Relaxed structures: amorphous Si54La40B6 oxynitride with 35% N

A learned potential made each cell by melting and quenching, and DFT then relaxed it at 0 K.

A cell of the glass, with its volume free (B3La16N21O39Si21), relaxed in r2SCAN+rVV10:
100
Lattice="11.2312 0 0 0 11.2312 0 0 0 11.2312" pbc="T T T"
Si 3.004 2.175 0.059
N 10.484 6.28 0.249
Si 3.05 7.929 0.357
N 10.098 0.095 0.451
La 5.311 4.885 0.478
B 0.524 6.571 0.598
N 1.805 6.81 0.593
La 8.786 8.993 1.006
B 10.416 0.984 1.417
O 2.363 1.666 1.447
La 8.824 3.822 1.474
N 6.466 10.871 1.534
O 3.993 8.28 1.639
La 3.811 10.735 1.678
B 6.926 0.864 1.935
O 6.699 4.528 2.034
N 10.625 1.864 2.37
N 7.381 1.948 2.534
O 10.574 9.151 2.607
O 3.958 4.703 2.685
O 7.097 8.366 2.731
Si 6.643 9.9 3.005
O 1.876 10.413 2.959
O 1.264 4.2 3.359
O 9.714 4.516 3.499
Si 0.53 9.769 3.542
La 4.816 7.358 3.584
O 8.041 10.496 3.628
O 4.152 1.17 3.656
La 1.6 1.642 3.682
La 5.698 3.46 3.835
N 5.133 9.883 3.819
Si 2.791 4.804 3.865
La 9.028 1.325 4.172
N 2.615 6.446 4.175
Si 11.104 4.362 4.261
O 6.343 5.773 4.433
O 11.098 10.98 4.454
O 0.75 8.446 4.581
Si 4.732 0.046 4.673
La 9.333 8.92 4.895
Si 1.325 6.965 5.033
N 3.231 3.723 5.091
O 0.071 5.818 5.118
O 11.026 3.044 5.244
O 6.157 0.555 5.336
Si 6.696 6.577 5.809
O 3.549 11.088 5.853
O 5.371 7.517 6.043
O 8.055 2.835 6.055
N 8.196 7.286 6.083
O 5.447 3.009 6.22
N 8.729 10.918 6.327
Si 7.088 11.144 6.546
Si 3.889 3.564 6.633
O 1.689 7.143 6.639
O 6.784 5.297 6.869
La 9.348 5.395 6.963
Si 6.795 2.697 7.086
O 10.586 8.446 7.132
La 10.22 1.589 7.25
Si 3.052 0.541 7.289
O 6.38 9.91 7.308
N 3.376 2.221 7.59
N 1.351 0.735 7.687
O 6.857 1.148 7.66
N 4.115 4.878 7.745
Si 0.747 7.93 7.72
La 4.252 8.679 7.701
Si 5.754 5.005 8.142
La 8.505 9.02 8.285
O 1.78 8.934 8.41
O 3.846 10.9 8.409
Si 1.878 2.208 8.465
O 9.234 3.44 8.491
O 1.076 3.587 8.454
N 6.54 3.493 8.588
O 0.374 6.713 8.842
O 10.022 0.267 9.079
N 8.975 6.614 9.067
N 6.157 6.268 9.187
La 2.378 5.346 9.46
Si 7.986 3.31 9.58
O 5.608 9.077 9.63
La 5.888 0.263 9.759
La 0.918 10.545 9.906
Si 10.351 7.032 9.951
O 1.99 1.678 10.065
Si 7.678 6.164 10.078
O 10.347 8.667 10.122
Si 5.677 7.581 10.257
O 8.026 10.399 10.254
Si 9.038 0.483 10.389
N 8.071 1.85 10.438
N 4.052 7.076 10.483
N 7.819 4.597 10.678
O 3.262 3.754 11.002
O 4.399 1.329 11.179
N 7.107 7.353 11.201
O 2.554 9.453 11.175

A cell of the glass, with its volume free (B2La16N22O40Si23), relaxed in r2SCAN+rVV10:
103
Lattice="11.1641 0 0 0 11.1641 0 0 0 11.1641" pbc="T T T"
Si 8.866 2.969 0.017
O 0.323 10.671 0.12
O 5.278 4.137 0.152
N 0.643 4.852 0.231
O 6.123 10.455 0.277
N 7.692 1.742 0.417
La 6.302 6.474 0.356
O 1.518 7.345 0.506
O 4.485 8.074 0.567
O 10.2 2.375 0.712
O 8.542 4.433 0.698
N 2.13 1.345 0.832
Si 1.65 5.872 1.115
O 2.621 9.769 1.079
O 3.235 5.307 1.16
Si 1.499 11.015 1.253
La 9.416 0.301 1.676
La 5.878 2.379 1.816
Si 3.731 8.781 1.804
Si 6.281 10.11 1.844
O 7.075 8.651 1.906
La 0.807 3.02 2.063
N 8.662 6.611 2.088
Si 8.272 4.971 2.306
N 9.906 9.028 2.265
O 6.629 4.743 2.436
O 4.818 9.818 2.525
O 1.284 5.577 2.675
Si 8.516 8.178 2.731
N 7.007 0.094 2.805
N 0.693 10.975 2.756
O 3.853 2.766 2.935
N 3.478 7.709 3.092
O 1.103 8.239 3.327
Si 0.026 9.495 3.34
O 10.082 1.981 3.403
N 9.296 4.313 3.463
La 3.788 5.254 3.601
B 2.268 7.691 3.856
B 9.59 3.081 4.139
La 10.693 6.21 4.162
Si 3.133 2.423 4.375
N 1.741 3.359 4.437
N 8.17 8.408 4.386
Si 6.957 0.27 4.498
O 6.409 1.832 4.634
La 5.706 8.351 4.573
O 3.026 0.947 5.004
N 10.7 9.618 4.996
N 2.213 6.933 5.104
O 8.484 11.161 5.064
La 0.222 1.06 5.215
O 5.673 6.062 5.234
O 4.297 3.338 5.335
Si 9.028 9.572 5.309
O 9.681 2.903 5.497
O 5.986 10.537 5.461
Si 5.728 2.673 5.857
O 4.008 8.833 6.052
O 6.837 3.813 6.192
O 11.016 5.594 6.279
Si 2.799 7.822 6.428
Si 6.49 5.409 6.493
La 2.013 4.437 6.62
O 8.803 9.251 6.914
La 3.87 11.033 6.995
N 0.919 2.29 7.121
O 5.344 1.832 7.17
N 7.838 6.111 7.193
La 10.75 7.848 7.425
O 1.843 8.732 7.392
O 3.257 6.632 7.489
La 9.91 3.897 7.61
O 5.248 5.03 7.621
O 5.572 7.609 8.271
Si 4.613 6.345 8.392
Si 0.931 1.553 8.609
O 1.024 4.968 8.648
La 7.117 9.322 8.562
O 0.071 0.162 8.674
Si 8.053 6.192 8.859
O 9.661 5.925 9.079
N 4.561 10.151 9.148
O 2.432 1.109 9.189
La 6.092 3.092 9.202
O 6.721 0.563 9.299
N 8.625 2.61 9.447
N 10.98 8.693 9.546
O 0.357 2.688 9.671
O 7.064 5.186 9.665
N 4.064 6.081 9.933
O 7.889 7.541 9.877
La 2.79 8.473 9.909
Si 10.662 10.319 9.877
Si 8.16 1.008 10.049
Si 1.172 4.089 9.99
Si 5.305 0.047 10.194
N 9.039 10.755 10.176
N 2.817 3.512 10.266
Si 3.008 1.793 10.635
N 4.679 1.507 10.73
Si 3.834 4.726 10.873
La 10.24 7.116 11.14

A cell of the glass, with its volume free (B2La16N20O39Si21), relaxed in r2SCAN+rVV10:
98
Lattice="11.1251 0 0 0 11.1251 0 0 0 11.1251" pbc="T T T"
O 4.248 7.756 0.007
N 10.146 4.848 0.072
La 9.663 8.882 0.149
O 0.749 9.974 0.106
Si 10.913 3.338 0.406
O 7.388 4.389 0.367
O 8.376 6.765 0.543
N 6.202 9.422 0.665
N 8.482 10.837 0.695
O 4.905 3.712 0.825
O 1.805 5.78 1.035
La 2.023 8.115 1.065
Si 9.541 0.968 1.183
Si 5.223 8.228 1.289
La 2.692 3.626 1.65
O 10.971 7.853 1.805
Si 7.416 9.995 1.767
La 4.616 0.245 1.926
O 2.354 1.197 1.92
O 0.258 3.428 2.016
O 6.18 7.011 1.999
O 8.648 2.015 2.147
Si 7.898 7.054 2.123
N 10.712 0.339 2.339
N 8.37 8.656 2.316
N 4.121 8.792 2.429
La 6.947 3.469 2.508
Si 1.234 0.333 2.744
La 11.112 5.752 2.699
N 8.496 5.82 3.131
N 6.545 10.64 3.068
O 5.072 2.174 3.19
N 1.73 9.889 3.2
O 4.877 4.626 3.698
Si 2.954 8.856 3.702
N 2.482 7.248 3.842
La 10.223 9.323 3.839
La 9.932 1.899 4.125
O 1.113 1.175 4.279
La 5.191 6.881 4.314
Si 4.617 3.162 4.428
O 2.926 3.039 4.506
O 8.122 3.609 4.569
Si 7.116 10.215 4.616
Si 8.335 5.245 4.752
O 3.526 0.547 4.868
B 2.269 6.272 4.868
N 8.582 11.055 4.919
N 1.077 5.486 4.965
O 6.977 8.641 5.129
Si 2.354 1.656 5.242
O 3.849 9.155 5.151
O 10.567 7.678 5.322
O 7.059 5.976 5.402
O 5.902 10.859 5.685
Si 4.3 10.627 5.848
N 5.246 2.924 5.948
O 3.343 6.168 5.862
N 9.612 5.32 5.996
Si 11.116 6.288 5.99
La 7.34 1.601 6.427
O 9.921 2.476 6.459
N 2.03 1.782 6.883
Si 9.621 3.968 7.048
La 3.891 4.129 7.255
La 7.417 7.347 7.296
La 2.945 8.04 7.417
N 3.726 10.579 7.421
O 0.68 6.616 7.454
O 8.047 3.636 7.552
O 5.936 5.394 7.626
Si 2.9 0.815 7.971
O 8.997 0.35 8.128
O 10.678 4.079 8.27
O 6.231 0.994 8.393
Si 7.024 4.552 8.469
B 9.323 10.25 8.536
N 5.282 8.027 8.552
La 10.894 1.728 8.692
O 3.807 1.962 8.802
O 8.467 9.19 8.769
O 10.697 10.043 8.928
O 1.805 0.23 9.13
O 3.313 6.184 9.081
N 8.096 5.633 9.209
Si 5.349 1.861 9.425
N 5.972 3.466 9.41
O 1.803 8.591 9.388
La 6.22 10.07 9.521
La 0.88 5.546 9.63
Si 4.651 6.95 9.686
Si 1.055 9.987 9.664
O 5.567 5.867 10.459
O 1.238 3.441 10.656
O 5.249 0.988 10.784
Si 8.602 5.355 10.789
Si 5.848 4.356 10.853
N 10.194 1.89 11.028

A cell of the glass, with its volume free (B3La16N21O39Si21), relaxed in r2SCAN+rVV10:
100
Lattice="11.1866 0 0 0 11.1866 0 0 0 11.1866" pbc="T T T"
O 6.834 1.724 0.051
O 9.491 3.509 0.076
O 9.512 10.08 0.147
O 0.977 3.382 0.159
O 0.634 7.338 0.225
N 4.453 9.401 0.225
Si 5.136 5.283 0.306
Si 11.001 10.724 0.267
N 4.27 0.534 0.379
Si 7.572 6.715 0.503
N 6.789 8.2 0.578
N 10.693 1.16 0.819
La 8.337 0.635 1.493
La 5.216 2.637 1.526
N 0.729 9.789 1.499
Si 4.652 10.488 1.563
O 2.042 0.917 1.667
Si 0.734 8.095 1.678
O 5.011 5.023 1.945
La 9.402 4.868 2.008
O 7.803 6.403 2.137
O 7.955 3.02 2.369
O 2.111 7.521 2.381
Si 1.882 10.703 2.383
N 6.052 10.787 2.471
N 3.379 9.956 2.641
N 10.643 7.625 2.729
B 9.928 8.738 2.898
La 1.119 2.453 3.071
La 6.801 8.243 3.14
O 9.166 9.716 3.146
Si 3.186 8.409 3.306
O 3.451 2.474 3.443
O 4.522 7.581 3.525
N 11.016 4.463 3.628
Si 7.521 2.729 3.935
O 1.299 11.009 3.922
N 5.86 3.11 4.006
Si 6.415 0.007 4.113
N 7.764 1.051 4.072
La 4.866 5.341 4.417
Si 4.539 2.254 4.649
O 2.278 8.66 4.67
O 5.07 0.686 4.9
N 8.582 3.616 5.005
Si 10.352 3.622 4.998
La 0.467 6.507 4.976
O 6.846 6.465 4.957
N 6.935 9.838 4.955
N 11.05 2.053 5.121
Si 1.547 10.04 5.248
La 9.516 0.03 5.492
O 2.776 5.857 5.702
O 0.113 9.539 5.801
O 3.806 2.714 6.025
O 10.969 4.532 6.248
Si 6.754 9.349 6.539
O 2.352 10.71 6.482
Si 7.94 3.759 6.605
Si 7.161 6.626 6.558
O 6.342 3.628 6.658
O 5.112 8.932 6.78
N 7.791 8.099 7.032
La 1.27 2.801 7.054
O 8.135 5.388 7.088
O 0.962 7.05 7.135
Si 2.413 6.298 7.265
O 5.62 6.363 7.252
La 4.604 0.295 7.456
O 6.955 10.603 7.572
O 10.013 0.31 7.726
N 8.787 2.899 7.765
Si 4.896 7.748 7.968
O 2.394 4.843 8.098
N 3.263 7.4 8.225
La 4.745 3.759 8.295
La 1.282 9.246 8.283
O 3.022 2.063 8.412
Si 9.393 1.559 8.534
O 5.983 1.752 8.986
N 5.828 8.247 9.256
O 10.512 8.338 9.26
O 10.75 2.184 9.401
La 8.77 4.799 9.441
La 8.13 9.227 9.373
O 3.567 10.625 9.389
O 8.25 0.95 9.586
O 11.08 5.693 9.626
B 6.954 1.508 9.897
O 0.793 10.725 10.148
Si 10.566 7.092 10.285
La 2.194 5.452 10.443
La 2.366 1.433 10.496
B 4.134 10.568 10.646
N 4.143 4.066 10.762
Si 5.361 8.109 10.849
Si 10.764 2.549 11.048
N 6.764 5.373 10.951
N 9.092 6.757 10.955
O 4.388 6.746 11.16

A cell of the glass, with its volume free (B2La16N22O40Si23), relaxed in r2SCAN+rVV10:
103
Lattice="11.3661 0 0 0 11.3661 0 0 0 11.3661" pbc="T T T"
O 4.401 2.832 0.018
N 1.387 1.217 0.118
O 5.075 8.052 0.069
N 7.056 3.381 0.35
O 9.893 2.711 0.394
La 5.95 5.52 0.391
O 0.988 6.739 0.441
Si 5.891 2.203 0.509
O 2.787 9.105 0.865
O 7.288 10.196 1.145
Si 6.04 11.25 1.141
Si 4.316 8.672 1.378
O 4.832 10.26 1.639
O 9.098 8.579 1.7
La 2.502 0.072 1.842
N 5.962 1.336 2.035
N 9.477 0.015 2.121
Si 8.539 10.006 2.179
La 8.615 2.582 2.299
O 0.954 4.004 2.363
O 7.014 5.836 2.434
O 0.522 10.112 2.359
La 1.452 7.797 2.577
N 4.155 7.764 2.738
N 0.262 1.389 2.906
O 9.737 4.511 2.887
Si 10.929 11.26 3.033
Si 1.18 2.645 3.387
La 8.892 6.959 3.356
Si 11.214 4.732 3.466
O 8.018 9.876 3.777
N 2.777 2.246 3.872
O 7.118 3.624 3.884
Si 6.543 5.154 3.877
N 11.206 6.329 3.923
N 4.874 5.144 3.981
Si 4.088 6.653 3.97
O 2.524 6.202 4.097
La 5.402 2.177 4.288
O 2.251 10.883 4.297
O 0.458 3.619 4.623
O 10.431 10.795 4.601
O 8.318 1.048 4.736
Si 8.795 10.821 4.896
Si 2.764 0.9 4.999
O 7.35 6.029 5.003
O 0.954 8.18 5.385
O 4.274 0.633 5.511
La 2.899 4.364 5.5
Si 11.163 7.028 5.515
O 4.361 7.384 5.539
N 9.623 7.783 5.622
O 9.103 3.421 6.038
O 1.683 1.208 6.196
Si 8.401 1.981 6.156
La 1.231 10.143 6.354
N 8.354 10.221 6.441
O 6.788 1.894 6.529
O 4.784 3.495 6.494
N 11.101 5.928 6.836
Si 3.57 7.451 6.978
Si 9.164 8.686 6.954
La 6.117 9.119 6.993
La 11.333 2.584 7.126
La 8.513 5.604 7.075
O 2.332 6.437 7.085
N 9.377 1.199 7.271
O 3.233 9.005 7.297
Si 5.876 2.897 7.514
O 1.659 4.108 7.53
Si 1.069 5.598 7.762
N 7.949 8.01 7.934
N 10.385 9.698 7.85
Si 9.15 11.036 7.86
O 6.981 3.933 8.089
N 4.642 7.012 8.258
N 5.174 2.019 8.839
B 4.472 5.797 8.828
O 5.633 10.427 8.762
N 1.117 11.008 9.126
Si 0.059 9.697 9.281
O 10.891 2.458 9.389
O 9.256 4.841 9.409
O 0.939 5.735 9.403
O 8.588 11.128 9.368
O 2.538 2.395 9.493
N 4.258 4.693 9.515
O 0.947 8.277 9.47
Si 5.164 0.409 9.583
Si 4.054 3.025 9.747
La 8.404 2.73 9.752
La 3.381 9.062 9.802
Si 2.127 0.78 10.01
N 3.62 0.003 10.154
B 9.038 5.978 10.158
Si 0.305 6.971 10.368
N 10.01 6.977 10.378
La 8.325 8.693 10.42
O 7.732 6.297 10.607
O 10.506 9.649 10.609
N 6.123 0.683 10.983
La 0.555 3.629 11.015
La 10.58 0.496 11.255

A cell of the glass, with its volume free (B3La16N21O39Si21), relaxed in r2SCAN+rVV10:
100
Lattice="11.1429 0 0 0 11.1429 0 0 0 11.1429" pbc="T T T"
O 1.068 10.388 0.175
La 3.423 4.017 0.299
N 4.438 8.465 0.258
B 8.565 0.373 0.431
N 9.517 10.365 0.463
O 3.396 1.488 0.682
La 2.11 8.352 0.662
O 5.303 4.895 0.981
La 6.975 3.319 1.303
N 0.122 6.994 1.322
Si 11.046 10.482 1.311
N 8.597 1.427 1.357
Si 10.202 2.062 1.393
N 6.658 8.384 1.706
O 2.912 5.827 1.787
Si 5.05 8.905 1.784
O 5.055 10.598 1.902
Si 4.025 0.811 2.042
B 10.546 7.961 2.082
N 0.109 0.861 2.235
O 10.151 3.368 2.393
N 0.063 9.221 2.487
La 0.691 4.956 2.555
O 9.262 7.585 2.562
N 5.009 2.038 2.757
N 3.894 8.153 2.876
Si 7.802 8.311 2.89
N 2.786 0.132 2.989
Si 1.547 1.237 3.228
O 1.977 2.824 3.188
O 7.516 4.823 3.169
Si 3.598 6.482 3.15
O 4.958 5.618 3.64
La 6.612 0.431 3.7
O 8.288 9.681 3.656
Si 6.56 5.742 4.083
N 7.126 7.375 4.221
O 8.432 1.653 4.342
N 2.41 6.043 4.295
La 2.114 9.132 4.27
La 10.004 11.142 4.291
La 4.113 3.256 4.444
O 10.909 5.644 4.791
O 1.116 0.844 4.85
La 8.937 3.717 4.935
O 6.073 9.882 5.217
La 9.603 7.713 5.423
O 6.634 5.022 5.546
Si 1.241 6.063 5.493
Si 6.395 8.298 5.515
O 5.751 1.774 5.598
O 10.651 9.628 5.769
O 4.913 7.754 5.961
O 1.073 7.574 6.052
O 2.571 10.314 6.142
Si 1.927 0.712 6.422
O 10.758 2.992 6.366
N 2.342 2.52 6.545
O 1.423 5.036 6.768
N 7.43 8.107 6.832
O 8.121 2.52 6.912
Si 6.564 2.131 6.957
Si 0.993 3.49 7.043
La 4.818 10.104 7.227
La 5.614 6.082 7.488
O 0.804 0.465 7.601
O 3.409 0.855 7.58
O 5.731 3.405 7.599
B 3.189 2.24 7.735
O 9.85 7.63 7.744
O 6.478 0.825 7.974
La 0.638 9.007 7.997
Si 8.285 7.659 8.223
La 9.835 1.563 8.327
O 0.736 3.159 8.661
N 7.699 6.124 8.722
O 5.131 8.151 8.86
O 9.939 10.375 8.853
N 3.47 2.858 8.96
Si 5.1 3.337 9.141
O 9.68 4.046 9.341
O 2.874 9.442 9.356
O 4.958 4.936 9.526
O 8.106 8.64 9.579
Si 6.266 0.773 9.709
N 5.006 10.799 9.75
Si 8.729 5.313 9.79
Si 4.449 9.22 9.915
La 2.429 0.647 9.95
O 0.994 7.446 9.959
Si 8.871 10.013 10.019
Si 0.012 3.626 10.119
N 6.009 2.387 10.195
N 7.806 0.213 10.296
O 9.766 6.455 10.286
N 10.882 2.189 10.935
Si 0.124 6.397 10.859
N 0.81 4.835 10.961
La 6.232 6.686 10.988
O 7.883 4.914 11.098
